Relaxed point defects in Ti9SnO20 (C2/m)

Each is one defect in a periodic cell, named by the atoms that it adds and removes. Nearby atoms may have rearranged, and its site needn't be the most stable one. Unless it was free, the lattice is the bulk crystal's, which may come from another functional.

Co in place of one Ti atom (CoO60Sn3Ti26, charge -1), loosely relaxed in r2SCAN:
90
Lattice="0.5487 -6.5214 -7.1676 -6.2471 3.2607 -7.1813 7.3444 3.2607 -7.1539" pbc="T T T"
O 2.349 -0.004 -19.706
Sn 1.399 -0.001 -17.902
O 2.775 -1.292 -17.13
O 2.775 1.291 -17.133
O 0.761 3.243 -16.81
Co 4 0 -16.465
O 0.382 0.002 -16.135
O -1.501 -1.987 -15.758
O 5.27 -1.274 -15.765
Ti -1.548 -0.003 -15.716
Ti -0.211 3.256 -15.038
O 3.054 -0.003 -14.796
Ti 1.131 0.001 -14.368
O 1.096 -1.994 -14.33
O 1.101 1.992 -14.333
O 1.097 4.53 -14.345
O 5.967 -3.259 -13.919
O -0.815 0.002 -13.933
Ti 2.373 -3.262 -13.602
Ti 2.382 3.276 -13.625
O -1.19 -3.26 -13.301
O 5.63 -0.003 -13.321
O -1.171 3.266 -13.33
Ti 3.748 -0.004 -12.977
Ti -3.085 -3.249 -12.892
O 3.696 -1.992 -12.902
O -3.107 -1.274 -12.916
O -3.105 1.277 -12.92
O 3.69 1.987 -12.907
O 1.826 -0.004 -12.567
Ti 4.96 -3.272 -12.186
Ti -1.865 -0.004 -12.212
O 1.441 -3.264 -11.862
O 1.441 3.282 -11.861
O 6.258 -1.956 -11.496
O -0.548 -1.306 -11.514
O -0.54 1.315 -11.521
O -0.538 5.217 -11.506
Ti -0.554 -3.263 -11.405
Ti 6.316 -0.01 -11.439
Ti -0.489 3.255 -11.437
O -2.432 -3.26 -11.055
O 4.387 -0.003 -11.089
O -2.409 3.258 -11.085
Sn 0.834 0.002 -10.773
O 4.061 -3.263 -10.419
O -2.73 0.006 -10.433
O 4.061 3.256 -10.418
Ti 2.15 -3.257 -10.082
Ti -4.651 -0.053 -10.052
O 2.198 -5.211 -9.989
O 2.199 -1.311 -10.001
O 2.201 1.313 -10.002
O -4.597 1.942 -9.999
Ti 2.138 3.317 -10.031
O 0.205 -3.26 -9.63
O 0.209 3.271 -9.631
Ti 3.504 0.036 -9.333
Ti -3.305 3.234 -9.317
O -0.158 -0.003 -8.975
O -2.073 -1.991 -8.609
O 4.75 -1.275 -8.591
Ti -2.085 -0.056 -8.575
O 4.76 1.272 -8.597
O -2.041 1.989 -8.593
Ti 4.698 3.304 -8.542
O 2.819 -3.258 -8.172
O -3.973 0.003 -8.187
O 2.818 3.251 -8.171
Ti -0.835 -3.271 -7.937
Ti -0.768 3.251 -7.849
O 2.475 0.005 -7.578
O -4.327 3.259 -7.582
Ti 0.571 -6.504 -7.194
O 0.543 -4.533 -7.174
O 0.542 -1.988 -7.172
Ti 0.546 -0.017 -7.178
O 0.541 1.992 -7.16
O -1.371 -0.009 -6.765
Ti 1.796 -3.254 -6.493
Ti 3.18 -0.007 -5.776
O -3.653 1.272 -5.743
O 3.144 1.982 -5.73
O 1.262 -0.004 -5.374
Ti -2.407 -0.01 -5.021
O 0.894 -3.275 -4.699
O -1.093 -1.314 -4.346
O -1.097 1.307 -4.342
Sn 0.283 -0.004 -3.586
O -0.713 0.012 -1.802

Co in place of one Ti atom (CoO60Sn3Ti26, charge +1, atomic moments summing to 1.8 μB), loosely relaxed in r2SCAN:
90
Lattice="0.5487 -6.5214 -7.1676 -6.2471 3.2607 -7.1813 7.3444 3.2607 -7.1539" pbc="T T T"
O 2.351 0.004 -19.702
Sn 1.387 0.002 -17.913
O 2.824 -1.254 -17.115
O 2.827 1.251 -17.109
O 0.773 3.223 -16.804
Co 4.014 0 -16.468
O 0.393 0.001 -16.14
O -1.499 -1.985 -15.756
O 5.22 -1.232 -15.799
Ti -1.543 0 -15.738
Ti -0.2 3.255 -15.017
O 3.059 -0.007 -14.799
Ti 1.094 -0.001 -14.353
O 1.09 -1.995 -14.322
O 1.1 1.995 -14.325
O 1.095 4.539 -14.345
O 5.955 -3.235 -13.93
O -0.814 0.008 -13.938
Ti 2.382 -3.25 -13.604
Ti 2.392 3.266 -13.616
O -1.196 -3.26 -13.297
O 5.624 -0.006 -13.339
O -1.172 3.266 -13.328
Ti -3.091 -3.261 -12.942
O 3.683 -1.993 -12.897
O -3.1 -1.271 -12.92
Ti 3.752 -0.003 -12.945
O -3.105 1.275 -12.919
O 3.681 1.984 -12.903
O 1.83 -0.002 -12.575
Ti 4.955 -3.271 -12.187
Ti -1.848 -0.009 -12.206
O 1.423 -3.268 -11.854
O 1.448 3.3 -11.849
O 6.254 -1.953 -11.498
O -0.55 -1.307 -11.526
O -0.537 1.32 -11.513
O -0.54 5.219 -11.515
Ti -0.527 -3.267 -11.423
Ti 6.325 -0.013 -11.427
Ti -0.486 3.259 -11.44
O 4.388 -0.005 -11.087
O -2.413 3.263 -11.082
O -2.442 -3.261 -11.029
Sn 0.831 -0.008 -10.774
O 4.056 -3.264 -10.416
O -2.736 0.003 -10.436
O 4.052 3.26 -10.419
Ti 2.143 -3.255 -10.065
O 2.192 -5.213 -9.987
O 2.198 -1.31 -10.003
Ti -4.647 0.045 -10.048
O 2.193 1.31 -10.002
O -4.61 1.949 -9.996
Ti 2.139 3.231 -10.029
O 0.186 -3.26 -9.625
O 0.22 3.296 -9.625
Ti 3.512 -0.008 -9.318
Ti -3.285 3.287 -9.331
O -0.174 -0.033 -8.979
O -2.125 -2.031 -8.644
O 4.753 -1.272 -8.592
Ti -2.088 -0.006 -8.582
O 4.756 1.275 -8.602
O -2.044 1.989 -8.599
Ti 4.694 3.257 -8.563
O 2.819 -3.258 -8.175
O -3.976 -0.003 -8.19
O 2.808 3.258 -8.172
Ti -0.744 -3.274 -7.879
Ti -0.755 3.247 -7.843
O 2.47 -0.001 -7.582
O -4.329 3.263 -7.577
O 0.54 -4.529 -7.175
O 0.537 -1.999 -7.171
Ti 0.551 -0.005 -7.18
O 0.535 1.981 -7.165
O -1.386 -0.038 -6.779
Ti 1.845 -3.255 -6.466
Ti 3.175 0.002 -5.775
O -3.649 1.272 -5.75
O 3.139 1.984 -5.733
O 1.258 -0.012 -5.378
Ti -2.398 -0.01 -5.036
O 0.906 -3.293 -4.687
O -1.106 1.306 -4.36
O -1.095 -1.321 -4.342
Sn 0.272 0.007 -3.59
O -0.728 0.037 -1.805
Ti -0.001 0.001 -0.017

Co in place of one Ti atom (CoO60Sn3Ti26, charge -3, atomic moments summing to 2 μB), loosely relaxed in r2SCAN:
90
Lattice="0.5487 -6.5214 -7.1676 -6.2471 3.2607 -7.1813 7.3444 3.2607 -7.1539" pbc="T T T"
O 2.377 -0.037 -19.689
Sn 1.395 -0.005 -17.907
O 2.746 -1.321 -17.151
O 2.747 1.314 -17.158
O 0.763 3.262 -16.79
Ti 4.127 -0.004 -16.415
O 0.385 0.004 -16.134
O -1.498 -1.974 -15.773
O 5.251 -1.351 -15.776
Ti -1.537 -0.006 -15.736
Ti -0.182 3.278 -15.077
O 3.017 -0.002 -14.746
O 1.101 -1.983 -14.344
Ti 1.092 0.003 -14.32
O 1.099 1.98 -14.331
O 1.095 4.512 -14.33
O 5.976 -3.277 -13.909
O -0.831 0.001 -13.931
Ti 2.382 -3.264 -13.621
Ti 2.375 3.276 -13.627
O -1.171 -3.266 -13.338
O 5.604 -0.011 -13.284
O -1.17 3.267 -13.324
Ti -3.059 -3.24 -12.938
O 3.699 -1.989 -12.907
O -3.102 -1.284 -12.915
Ti 3.754 0.001 -12.941
O -3.101 1.288 -12.923
O 3.692 1.982 -12.915
O 1.794 -0.01 -12.537
Ti -1.914 0.001 -12.198
Ti 4.934 -3.271 -12.148
O 1.449 -3.258 -11.881
O 1.439 3.257 -11.868
O 6.268 -1.958 -11.498
O -0.559 -1.304 -11.515
Ti 6.3 -0.007 -11.532
O -0.55 1.314 -11.52
Ti -0.497 3.248 -11.464
O -0.539 5.213 -11.504
Ti -0.483 -3.251 -11.424
O -2.409 -3.266 -11.084
O 4.381 -0.002 -11.069
O -2.406 3.267 -11.086
Sn 0.811 0 -10.756
O 4.072 -3.254 -10.423
O -2.749 0.026 -10.448
O 4.049 3.232 -10.433
O 2.197 -5.209 -9.983
Ti 2.088 -3.259 -10.013
O 2.191 -1.307 -9.99
Ti -4.69 -0.023 -10.041
O 2.191 1.301 -10
O -4.598 1.955 -10.011
Ti 2.135 3.279 -10.032
O 0.227 -3.258 -9.673
O 0.208 3.257 -9.641
Ti 3.499 0.012 -9.303
Ti -3.296 3.246 -9.306
O -0.165 0.024 -8.967
O -2.098 -1.911 -8.628
O 4.749 -1.281 -8.586
Ti -2.089 -0.055 -8.58
O 4.757 1.259 -8.592
O -2.038 2.005 -8.612
Ti 4.717 3.303 -8.537
O 2.818 -3.254 -8.175
O -3.999 0.027 -8.191
O 2.803 3.233 -8.18
Co -0.739 -3.262 -7.906
Ti -0.747 3.238 -7.864
O 2.491 0.026 -7.574
O -4.297 3.234 -7.584
Ti 0.544 -6.466 -7.158
Ti 0.527 -0.044 -7.16
O 0.547 2.009 -7.165
O 0.608 -4.605 -7.135
O 0.595 -1.914 -7.14
O -1.379 0.017 -6.761
Ti 1.736 -3.254 -6.509
Ti 3.182 -0.014 -5.784
O -3.651 1.265 -5.743
O 3.151 1.993 -5.73
O 1.273 0.034 -5.357
Ti -2.414 0.001 -5.016
O 0.891 -3.254 -4.702
O -1.087 -1.306 -4.354
O -1.101 1.306 -4.34
Sn 0.279 0.003 -3.582
O -0.707 -0.021 -1.796

Co in place of one Ti atom (CoO60Sn3Ti26, charge -2, atomic moments summing to 3 μB), loosely relaxed in r2SCAN:
90
Lattice="0.5487 -6.5214 -7.1676 -6.2471 3.2607 -7.1813 7.3444 3.2607 -7.1539" pbc="T T T"
O 2.373 -0.034 -19.694
Sn 1.382 -0.003 -17.91
O 2.737 -1.321 -17.156
O 2.74 1.315 -17.162
O 0.758 3.263 -16.797
Ti 4.098 0.001 -16.444
O 0.383 0.003 -16.13
O -1.496 -1.978 -15.77
O 5.229 -1.334 -15.786
Ti -1.533 -0.001 -15.734
Ti -0.189 3.274 -15.065
O 3.014 0 -14.744
O 1.099 -1.986 -14.341
Ti 1.088 0 -14.316
O 1.097 1.984 -14.332
O 1.096 4.518 -14.332
O 5.975 -3.266 -13.914
O -0.829 0 -13.928
Ti 2.385 -3.262 -13.627
Ti 2.377 3.275 -13.631
O -1.169 -3.266 -13.335
O 5.607 -0.001 -13.287
O -1.17 3.268 -13.327
Ti -3.066 -3.247 -12.952
Ti 3.754 0 -12.955
O 3.697 -1.988 -12.909
O -3.097 -1.284 -12.909
O -3.095 1.285 -12.916
O 3.689 1.981 -12.912
O 1.8 -0.01 -12.537
Ti 4.933 -3.273 -12.151
Ti -1.902 -0.003 -12.188
O 1.447 -3.26 -11.878
O 1.438 3.258 -11.869
O 6.261 -1.952 -11.5
O -0.557 -1.309 -11.511
Ti 6.304 -0.006 -11.514
O -0.548 1.312 -11.516
Ti -0.492 3.245 -11.46
O -0.545 5.213 -11.509
Ti -0.487 -3.256 -11.429
O -2.409 -3.268 -11.086
O 4.381 -0.001 -11.067
O -2.406 3.265 -11.085
Sn 0.818 -0.004 -10.755
O 4.068 -3.255 -10.42
O -2.748 0.023 -10.44
O 4.048 3.235 -10.43
O 2.201 -5.208 -9.982
Ti 2.099 -3.255 -10.026
O 2.195 -1.311 -9.986
Ti -4.69 -0.011 -10.043
O 2.191 1.303 -9.997
O -4.599 1.955 -10.007
Ti 2.125 3.278 -10.036
O 0.226 -3.261 -9.669
O 0.206 3.256 -9.64
Ti 3.507 0.02 -9.32
Ti -3.287 3.253 -9.322
O -0.164 0.01 -8.964
O -2.11 -1.93 -8.634
O 4.749 -1.278 -8.585
Ti -2.085 -0.052 -8.572
O 4.757 1.266 -8.591
O -2.038 1.998 -8.609
Ti 4.713 3.31 -8.542
O 2.822 -3.259 -8.173
O -3.993 0.022 -8.188
O 2.805 3.233 -8.177
Co -0.738 -3.264 -7.903
Ti -0.751 3.236 -7.858
O 2.489 0.025 -7.571
O -4.302 3.238 -7.583
Ti 0.542 -6.469 -7.161
Ti 0.536 -0.045 -7.16
O 0.547 2.003 -7.164
O 0.617 -4.588 -7.126
O 0.614 -1.93 -7.129
O -1.375 0.004 -6.761
Ti 1.769 -3.254 -6.5
Ti 3.182 -0.012 -5.789
O -3.65 1.265 -5.743
O 3.151 1.993 -5.732
O 1.273 0.031 -5.36
Ti -2.416 -0.006 -5.011
O 0.891 -3.254 -4.698
O -1.088 -1.305 -4.348
O -1.103 1.306 -4.343
Sn 0.281 0.007 -3.581
O -0.71 -0.005 -1.796

Co in place of one Ti atom (CoO60Sn3Ti26, atomic moments summing to 1 μB), loosely relaxed in r2SCAN:
90
Lattice="0.5487 -6.5214 -7.1676 -6.2471 3.2607 -7.1813 7.3444 3.2607 -7.1539" pbc="T T T"
O 2.347 0 -19.708
Sn 1.388 0 -17.911
O 2.788 -1.272 -17.129
O 2.793 1.269 -17.126
O 0.772 3.234 -16.805
Co 3.998 0 -16.459
O 0.382 0.003 -16.14
O -1.501 -1.987 -15.755
O 5.253 -1.254 -15.778
Ti -1.549 -0.002 -15.739
Ti -0.209 3.254 -15.03
O 3.074 -0.005 -14.825
Ti 1.09 0.002 -14.36
O 1.095 -1.989 -14.33
O 1.105 1.989 -14.332
O 1.099 4.534 -14.344
O 5.959 -3.251 -13.928
O -0.814 0.004 -13.935
Ti 2.372 -3.258 -13.605
Ti 2.382 3.275 -13.618
O -1.195 -3.26 -13.292
O 5.637 -0.004 -13.321
O -1.17 3.265 -13.33
Ti -3.092 -3.251 -12.913
O 3.69 -1.988 -12.906
O -3.101 -1.277 -12.914
Ti 3.764 -0.006 -12.941
O -3.102 1.275 -12.92
O 3.69 1.982 -12.91
O 1.835 -0.003 -12.582
Ti 4.964 -3.272 -12.202
Ti -1.864 -0.007 -12.208
O 1.429 -3.264 -11.859
O 1.446 3.289 -11.858
O 6.254 -1.954 -11.497
O -0.548 -1.31 -11.517
O -0.537 1.316 -11.521
O -0.543 5.217 -11.513
Ti -0.535 -3.265 -11.403
Ti 6.33 -0.012 -11.432
Ti -0.488 3.255 -11.434
O 4.389 -0.002 -11.091
O -2.408 3.258 -11.084
O -2.447 -3.261 -11.014
Sn 0.833 -0.002 -10.776
O 4.059 -3.263 -10.418
O -2.732 0.005 -10.433
O 4.055 3.257 -10.42
Ti 2.15 -3.257 -10.072
O 2.198 -5.214 -9.989
O 2.201 -1.309 -10.007
Ti -4.645 -0.012 -10.044
O 2.198 1.315 -10.007
O -4.603 1.943 -9.996
Ti 2.138 3.285 -10.03
O 0.204 -3.261 -9.624
O 0.213 3.28 -9.629
Ti 3.499 0.02 -9.317
Ti -3.297 3.251 -9.325
O -0.162 -0.013 -8.977
O -2.088 -2.009 -8.62
O 4.75 -1.271 -8.593
Ti -2.086 -0.041 -8.578
O 4.759 1.274 -8.601
O -2.042 1.987 -8.593
Ti 4.692 3.286 -8.558
O 2.82 -3.258 -8.174
O -3.971 0.001 -8.187
O 2.814 3.254 -8.174
Ti -0.806 -3.272 -7.916
Ti -0.769 3.251 -7.843
O 2.473 0.004 -7.581
O -4.325 3.26 -7.575
O 0.542 -4.531 -7.174
O 0.542 -1.994 -7.17
Ti 0.543 -0.011 -7.18
O 0.538 1.989 -7.16
O -1.375 -0.02 -6.769
Ti 1.806 -3.254 -6.485
Ti 3.178 -0.005 -5.775
O -3.651 1.274 -5.742
O 3.139 1.985 -5.731
O 1.262 -0.007 -5.376
Ti -2.404 -0.011 -5.03
O 0.906 -3.282 -4.691
O -1.093 -1.317 -4.342
O -1.103 1.31 -4.347
Sn 0.277 0.001 -3.588
O -0.72 0.023 -1.804
Ti 0.012 0.011 -0.025

Co in place of one Ti atom (CoO60Sn3Ti26, charge +3, atomic moments summing to 1.9 μB), loosely relaxed in r2SCAN:
90
Lattice="0.5487 -6.5214 -7.1676 -6.2471 3.2607 -7.1813 7.3444 3.2607 -7.1539" pbc="T T T"
O 2.345 0.032 -19.718
Sn 1.375 0.004 -17.925
O 2.757 -1.311 -17.162
O 2.752 1.31 -17.146
O 0.767 3.263 -16.816
Ti 4.046 0.011 -16.48
O 0.382 -0.004 -16.14
O -1.499 -1.983 -15.755
O 5.372 -1.239 -15.724
Ti -1.528 0 -15.738
Ti -0.204 3.254 -15.027
O 3.035 -0.01 -14.761
O 1.092 -1.988 -14.319
Ti 1.085 -0.003 -14.345
O 1.1 1.988 -14.344
O 1.101 4.529 -14.34
O 5.966 -3.263 -13.908
O -0.822 0.006 -13.925
Ti 2.385 -3.253 -13.619
Ti 2.384 3.26 -13.621
O 5.684 -0.008 -13.417
O -1.179 -3.263 -13.317
O -1.174 3.255 -13.336
Ti -3.087 -3.261 -12.974
O 3.692 -1.98 -12.892
O -3.113 -1.275 -12.931
Ti 3.701 0.001 -12.947
O -3.114 1.272 -12.91
O 3.704 1.98 -12.913
O 1.822 0.011 -12.549
Ti 4.933 -3.275 -12.163
Ti -1.849 -0.013 -12.189
O 1.441 3.255 -11.865
O 1.409 -3.264 -11.816
Ti -0.518 -3.267 -11.459
O 6.236 -1.943 -11.507
O -0.542 -1.312 -11.517
O -0.553 1.315 -11.514
Ti -0.487 3.254 -11.456
O -0.55 5.21 -11.516
Ti 6.346 -0.007 -11.422
O -2.423 -3.251 -11.068
O 4.404 0.004 -11.117
O -2.418 3.266 -11.085
Sn 0.83 0.005 -10.757
O 4.046 -3.273 -10.41
O -2.718 -0.029 -10.423
O 4.07 3.281 -10.407
O 2.181 -5.21 -9.982
Ti 2.125 -3.256 -10.014
O 2.201 -1.312 -10.001
Ti -4.641 0.008 -10.036
O 2.208 1.317 -9.991
O -4.592 1.94 -10.007
Ti 2.127 3.27 -10.032
O 0.208 3.267 -9.631
O 0.155 -3.249 -9.544
Ti 3.507 0.003 -9.331
Ti -3.295 3.279 -9.341
O -0.16 0.005 -8.971
O -1.979 -2.023 -8.553
O 4.756 -1.278 -8.605
Ti -2.058 0.012 -8.551
O 4.749 1.276 -8.589
O -2.051 1.986 -8.595
Ti 4.725 3.256 -8.545
O 2.804 -3.255 -8.159
O -3.962 -0.02 -8.185
O 2.823 3.289 -8.158
Co -0.751 -3.262 -7.87
Ti -0.745 3.253 -7.866
O 2.465 -0.03 -7.592
O -4.34 3.28 -7.595
O 0.479 -4.493 -7.213
O 0.482 -2.028 -7.201
Ti 0.54 0.001 -7.178
O 0.552 1.992 -7.16
Ti 7.319 3.251 -7.164
O -1.368 0.012 -6.753
Ti 1.837 -3.256 -6.453
Ti 3.168 -0.005 -5.783
O -3.661 1.282 -5.746
O 3.129 1.979 -5.738
O 1.254 -0.032 -5.385
Ti -2.41 0.003 -5.011
O 0.899 -3.274 -4.712
O -1.102 -1.322 -4.367
O -1.1 1.313 -4.333
Sn 0.277 -0.01 -3.593
O -0.717 -0.011 -1.805

Co in place of one Ti atom (CoO60Sn3Ti26, charge +2, atomic moments summing to 2.7 μB), loosely relaxed in r2SCAN:
90
Lattice="0.5487 -6.5214 -7.1676 -6.2471 3.2607 -7.1813 7.3444 3.2607 -7.1539" pbc="T T T"
O 2.342 0.029 -19.716
Sn 1.372 0.003 -17.922
O 2.756 -1.31 -17.16
O 2.752 1.308 -17.15
O 0.765 3.259 -16.821
Ti 4.043 0.016 -16.483
O 0.383 -0.001 -16.137
O -1.498 -1.985 -15.759
O 5.369 -1.238 -15.725
Ti -1.527 0.002 -15.732
Ti -0.207 3.254 -15.025
O 3.035 -0.006 -14.76
O 1.094 -1.99 -14.321
Ti 1.083 -0.004 -14.338
O 1.099 1.99 -14.341
O 1.101 4.528 -14.343
O 5.965 -3.266 -13.911
O -0.822 0.002 -13.925
Ti 2.39 -3.251 -13.625
Ti 2.382 3.26 -13.62
O 5.679 -0.005 -13.414
O -1.18 -3.259 -13.315
O -1.175 3.258 -13.336
Ti -3.089 -3.262 -12.973
Ti 3.716 0.002 -12.955
O 3.691 -1.983 -12.894
O -3.114 -1.273 -12.924
O -3.113 1.268 -12.91
O 3.701 1.982 -12.906
O 1.826 0.008 -12.55
Ti 4.934 -3.279 -12.165
Ti -1.851 -0.01 -12.182
O 1.439 3.259 -11.863
O 1.409 -3.261 -11.812
Ti -0.517 -3.264 -11.469
O 6.234 -1.946 -11.508
O -0.542 -1.312 -11.51
O -0.552 1.313 -11.514
Ti -0.493 3.254 -11.453
O -0.553 5.212 -11.513
Ti 6.345 -0.009 -11.429
O -2.42 -3.253 -11.07
O 4.403 0.001 -11.118
O -2.419 3.263 -11.087
Sn 0.831 0.008 -10.76
O 4.045 -3.271 -10.406
O -2.72 -0.028 -10.419
O 4.07 3.286 -10.405
O 2.181 -5.211 -9.984
Ti 2.134 -3.256 -10.021
O 2.199 -1.31 -9.997
Ti -4.645 0.011 -10.032
O 2.213 1.316 -9.993
O -4.594 1.94 -10.003
Ti 2.126 3.274 -10.039
O 0.21 3.262 -9.633
O 0.154 -3.252 -9.54
Ti 3.512 0.005 -9.337
Ti -3.292 3.281 -9.341
O -0.159 0.008 -8.971
O -1.979 -2.022 -8.559
O 4.755 -1.276 -8.603
Ti -2.061 0.01 -8.552
O 4.75 1.275 -8.594
O -2.051 1.988 -8.592
Ti 4.721 3.258 -8.547
O 2.805 -3.257 -8.159
O -3.961 -0.023 -8.183
O 2.823 3.286 -8.159
Co -0.747 -3.263 -7.879
Ti -0.746 3.251 -7.87
O 2.465 -0.028 -7.587
O -4.341 3.284 -7.591
O 0.481 -4.494 -7.209
O 0.483 -2.03 -7.202
Ti 0.544 0 -7.179
O 0.55 1.992 -7.157
Ti 7.32 3.253 -7.163
O -1.368 0.008 -6.756
Ti 1.841 -3.259 -6.453
Ti 3.171 -0.007 -5.783
O -3.661 1.282 -5.747
O 3.125 1.98 -5.733
O 1.254 -0.037 -5.385
Ti -2.409 0.002 -5.014
O 0.897 -3.27 -4.711
O -1.106 -1.319 -4.361
O -1.098 1.312 -4.335
Sn 0.279 -0.01 -3.592
O -0.717 -0.007 -1.804

Mo in place of one Ti atom (MoO60Sn3Ti26, charge +2), loosely relaxed in r2SCAN:
90
Lattice="0.5487 -6.5214 -7.1676 -6.2471 3.2607 -7.1813 7.3444 3.2607 -7.1539" pbc="T T T"
O 2.36 -0.006 -19.705
Sn 1.36 -0.004 -17.926
O 2.766 -1.286 -17.135
O 2.766 1.28 -17.131
O 0.755 3.245 -16.813
Mo 4.148 0.007 -16.512
O 0.388 0 -16.136
O -1.499 -1.98 -15.768
O 5.219 -1.28 -15.791
Ti -1.516 -0.004 -15.724
Ti -0.18 3.216 -15.02
O 3.034 -0.001 -14.768
O 1.099 -1.988 -14.331
Ti 1.086 0.002 -14.317
O 1.103 1.987 -14.332
O 1.082 4.526 -14.341
O 5.953 -3.263 -13.924
O -0.82 -0.001 -13.93
Ti 2.435 -3.259 -13.665
Ti 2.414 3.269 -13.623
O -1.18 -3.255 -13.324
O 5.612 0 -13.348
O -1.177 3.256 -13.338
Ti -3.088 -3.272 -13.057
O 3.68 -1.99 -12.908
O -3.102 -1.285 -12.904
Ti 3.742 0.002 -12.932
O -3.105 1.271 -12.912
O 3.677 1.989 -12.905
O 1.81 -0.006 -12.545
Ti 4.923 -3.254 -12.138
Ti -1.832 -0.003 -12.144
O 1.44 -3.266 -11.853
O 1.431 3.274 -11.859
Ti -0.398 -3.274 -11.527
O 6.242 -1.95 -11.51
O -0.558 -1.32 -11.511
O -0.554 1.312 -11.512
Ti -0.488 3.272 -11.471
O -0.559 5.212 -11.518
Ti 6.321 -0.008 -11.45
O 4.38 -0.011 -11.082
O -2.421 3.266 -11.088
O -2.44 -3.262 -11.037
Sn 0.82 0 -10.754
O 4.044 -3.259 -10.412
O -2.742 0.009 -10.428
O 4.053 3.252 -10.418
Ti 2.125 3.224 -10.054
O 2.179 -5.207 -9.987
Ti 2.126 -3.258 -9.984
O 2.183 -1.312 -9.986
Ti -4.667 0.049 -10.03
O 2.195 1.307 -9.994
O -4.608 1.953 -10.002
O 0.179 -3.263 -9.629
O 0.205 3.273 -9.639
Ti -3.293 3.315 -9.372
Ti 3.496 -0.049 -9.333
O -0.182 -0.011 -8.97
O -2.126 -1.974 -8.635
O 4.747 -1.284 -8.591
Ti -2.076 0.127 -8.562
O 4.747 1.253 -8.596
O -2.053 2.011 -8.6
Ti 4.712 3.134 -8.586
O 2.813 -3.268 -8.163
O -3.984 0.009 -8.184
O 2.808 3.25 -8.18
Ti -0.714 3.292 -7.874
Ti -0.618 -3.269 -7.816
O 2.465 -0.002 -7.577
O -4.333 3.263 -7.596
O 0.543 -4.536 -7.161
O 0.549 -1.995 -7.164
Ti 0.546 0.026 -7.167
O 0.535 1.992 -7.171
Ti 7.272 3.222 -7.126
O -1.384 -0.005 -6.769
Ti 1.911 -3.26 -6.401
Ti 3.173 0.015 -5.787
O -3.654 1.277 -5.744
O 3.137 1.987 -5.738
O 1.253 -0.002 -5.374
Ti -2.392 -0.011 -5.024
O 0.892 -3.275 -4.688
O -1.105 -1.315 -4.35
O -1.114 1.314 -4.349
Sn 0.264 0.002 -3.583
O -0.735 0.014 -1.8

Mo in place of one Ti atom (MoO60Sn3Ti26, atomic moments summing to 1.9 μB), loosely relaxed in r2SCAN:
90
Lattice="0.5487 -6.5214 -7.1676 -6.2471 3.2607 -7.1813 7.3444 3.2607 -7.1539" pbc="T T T"
O 2.358 -0.004 -19.71
Sn 1.354 -0.009 -17.929
O 2.705 -1.339 -17.188
O 2.721 1.304 -17.163
O 0.755 3.259 -16.81
Mo 4.059 -0.009 -16.486
O 0.377 0.003 -16.133
O -1.498 -1.984 -15.771
O 5.323 -1.322 -15.732
Ti -1.528 -0.008 -15.741
Ti -0.182 3.252 -15.046
O 3.034 -0.009 -14.749
Ti 7.852 -3.242 -14.307
O 1.093 -1.989 -14.336
Ti 1.076 0.009 -14.319
O 1.102 1.988 -14.34
O 1.093 4.528 -14.339
O 5.973 -3.276 -13.911
O -0.826 -0.007 -13.928
Ti 2.402 -3.249 -13.648
Ti 2.393 3.277 -13.624
O -1.174 -3.261 -13.331
O 5.617 -0.002 -13.32
O -1.175 3.254 -13.337
Ti -3.079 -3.244 -12.991
O 3.689 -1.989 -12.901
O -3.104 -1.279 -12.911
Ti 3.747 0.006 -12.9
O -3.102 1.273 -12.913
O 3.688 1.989 -12.906
O 1.81 -0.002 -12.542
Ti 4.928 -3.271 -12.157
Ti -1.87 -0.008 -12.177
O 1.435 -3.257 -11.858
O 1.425 3.251 -11.875
Ti -0.463 -3.263 -11.518
O 6.239 -1.948 -11.506
O -0.548 -1.31 -11.512
Ti 6.325 -0.004 -11.463
O -0.554 1.307 -11.512
Ti -0.493 3.247 -11.481
O -0.565 5.201 -11.517
O -2.404 -3.261 -11.068
O 4.383 -0.001 -11.074
O -2.42 3.259 -11.086
Sn 0.822 -0.001 -10.755
O 4.053 -3.265 -10.416
O -2.743 0 -10.431
O 4.062 3.251 -10.416
Ti 2.128 3.248 -10.053
O 2.192 -5.209 -9.984
Ti 2.118 -3.262 -10.011
O 2.192 -1.313 -9.989
Ti -4.661 0.024 -10.035
O 2.2 1.304 -9.998
O -4.604 1.949 -10.006
O 0.204 -3.266 -9.634
O 0.199 3.253 -9.643
Ti 3.49 -0.02 -9.299
Ti -3.292 3.273 -9.334
O -0.147 0.026 -8.961
O -1.99 -1.919 -8.567
O 4.75 -1.282 -8.591
Ti -2.075 0.018 -8.564
O 4.751 1.261 -8.589
O -2.046 1.997 -8.601
Ti 4.713 3.218 -8.571
O 2.815 -3.259 -8.169
O -3.984 0.007 -8.188
O 2.813 3.256 -8.177
Ti -0.754 -3.243 -7.91
Ti -0.723 3.258 -7.899
O 2.476 -0.001 -7.573
O -4.317 3.255 -7.584
O 0.556 -4.529 -7.161
O 0.556 -1.987 -7.16
Ti 0.539 0.007 -7.167
O 0.549 1.997 -7.162
O -1.361 0.019 -6.749
Ti 1.818 -3.256 -6.462
Ti 3.174 -0.007 -5.771
O -3.653 1.271 -5.745
O 3.137 1.99 -5.74
O 1.264 0.003 -5.367
Ti -2.401 0.003 -5.023
O 0.891 -3.263 -4.695
O -1.095 -1.312 -4.348
O -1.1 1.309 -4.341
Sn 0.273 0.003 -3.581
O -0.709 -0.008 -1.796
